Relaxed surfaces of NBrCa2 (R-3m)

Miller indices refer to the conventional cell with roughly a = 3.7 Å, c = 20.6 Å. A slab's termination, or an adsorbate's site, needn't be the most stable one. Unless it was free, the lattice is the bulk crystal's, which may come from another functional.

A (0001) slab (4 Br, 8 Ca and 4 N atoms), relaxed in r2SCAN:
16
Lattice="3.7015 0 0 0 6.4111 0 0 0 28.7412" pbc="T T F"
Br 0 0.087 7.667
Ca 1.851 5.426 9.676
Ca 0 2.069 9.782
N 0 4.26 10.902
N 1.851 1.08 10.99
Ca 1.851 3.231 12.129
Ca 0 6.39 12.177
Br 0 2.145 14.37
Br 1.851 5.335 14.371
Ca 1.851 1.089 16.564
Ca 0 4.249 16.612
N 1.851 3.22 17.839
N 0 6.4 17.752
Ca 1.851 5.411 18.959
Ca 0 2.054 19.065
Br 1.851 0.982 21.075

A (0001) slab (2 Br, 4 Ca and 2 N atoms), relaxed in r2SCAN with the first 3 atoms held:
8
Lattice="3.7015 0 0 -1.8507 3.2056 0 0 0 26.5231" pbc="T T F"
N 1.851 1.069 10.94
Ca 0 0 12.153
Br 0 2.137 14.371
Br 0 0 7.627
Ca 0 2.137 9.491
Ca 1.851 1.069 16.482
N 0 0 17.784
Ca 0 2.137 18.918

A (10-14) slab (6 Br, 12 Ca and 6 N atoms), relaxed in r2SCAN:
24
Lattice="3.7015 0 0 0 8.0831 0 0 0 29.1558" pbc="T T F"
Br 1.851 2.267 7.454
Ca 0 4.845 7.643
N 1.851 6.284 7.996
Ca 0 7.92 8.059
Ca 1.851 6.484 10.309
N 0 0.023 10.505
Br 0 3.988 10.473
Ca 1.851 1.593 10.722
Ca 0 0.126 12.944
N 1.851 1.704 13.213
Br 1.851 5.73 13.232
Ca 0 3.288 13.483
Ca 1.851 1.797 15.673
N 0 3.381 15.943
Br 0 7.439 15.924
Ca 1.851 4.959 16.212
Ca 0 3.492 18.434
Br 1.851 1.097 18.683
N 1.851 5.062 18.651
Ca 0 6.684 18.847
Ca 1.851 5.248 21.097
N 0 6.884 21.159
Ca 1.851 0.24 21.513
Br 0 2.818 21.702

A (10-17) slab (14 Br, 28 Ca and 14 N atoms), relaxed in r2SCAN:
56
Lattice="7.403 0 0 -1.8507 10.1496 0 0 0 30.1877" pbc="T T F"
Br 0 6.507 7.318
Ca 1.78 4.528 8.502
Ca 5.624 4.529 8.501
N 3.7 3.022 8.839
Ca 1.855 1.495 8.919
Ca 5.548 1.501 8.93
N 0.001 2.959 8.923
Br 1.871 9.248 9.458
Br 5.53 9.243 9.457
Ca -0.001 7.029 10.466
Ca 3.703 7.06 10.602
N 1.854 5.454 10.767
N 5.548 5.452 10.768
Ca 3.701 3.857 11.013
Ca 0.001 3.826 11.072
Br 1.858 1.494 11.876
Br 5.545 1.499 11.886
Ca 1.845 9.399 12.719
Ca 5.558 9.402 12.715
N -0.001 7.808 12.893
N 3.702 7.805 12.897
Ca 1.835 6.213 13.071
Ca 5.568 6.213 13.077
Br 3.701 3.896 14.037
Br 0.001 3.894 14.054
Ca 1.854 1.596 14.947
Ca 5.549 1.596 14.946
N 0.001 0.002 15.091
N 1.85 10.148 15.096
Ca -0.003 8.553 15.241
Ca 3.704 8.554 15.241
Br 1.85 6.256 16.133
Br 5.553 6.253 16.15
Ca 0.016 3.937 17.116
Ca 3.686 3.936 17.111
N 1.851 2.342 17.295
N 5.552 2.345 17.291
Ca 3.695 0.748 17.473
Ca 0.006 0.751 17.468
Br -0.007 8.656 18.311
Br 3.708 8.65 18.302
Ca 1.85 6.323 19.115
Ca 5.553 6.293 19.175
N -0.004 4.696 19.42
N 3.705 4.697 19.42
Ca 5.551 3.089 19.586
Ca 1.852 3.121 19.722
Br -0.02 0.901 20.73
Br 3.724 0.907 20.731
N 5.554 7.128 21.348
N 1.849 7.19 21.265
Ca 3.706 8.649 21.258
Ca -0.004 8.654 21.269
Ca 0.071 5.621 21.686
Ca 3.63 5.62 21.686
Br 1.85 3.643 22.87

A (1 0 -1 10) slab (7 Br, 14 Ca and 7 N atoms), relaxed in r2SCAN:
28
Lattice="3.7015 0 0 0 12.6981 0 0 0 26.297" pbc="T T F"
Ca 0 7.973 7.712
Br 0 12.446 7.818
N 1.851 6.546 8.203
Ca 0 5.029 8.527
Ca 1.851 10.818 9.279
Br 1.851 2.838 9.52
N 0 9.177 9.735
Ca 1.851 7.697 10.276
Ca 0 0.778 10.884
Br 0 5.525 11.444
N 1.851 11.92 11.428
Ca 0 10.407 11.878
Ca 1.851 3.434 12.713
N 0 1.908 13.149
Br 1.851 8.257 13.149
Ca 1.851 0.383 13.584
Ca 0 6.108 14.419
N 1.851 4.595 14.869
Br 0 10.99 14.853
Ca 0 3.039 15.413
Ca 1.851 8.818 16.021
N 0 7.338 16.562
Br 1.851 0.978 16.777
Ca 1.851 5.697 17.018
Ca 0 11.486 17.77
N 1.851 9.969 18.094
Br 0 4.068 18.479
Ca 0 8.542 18.585
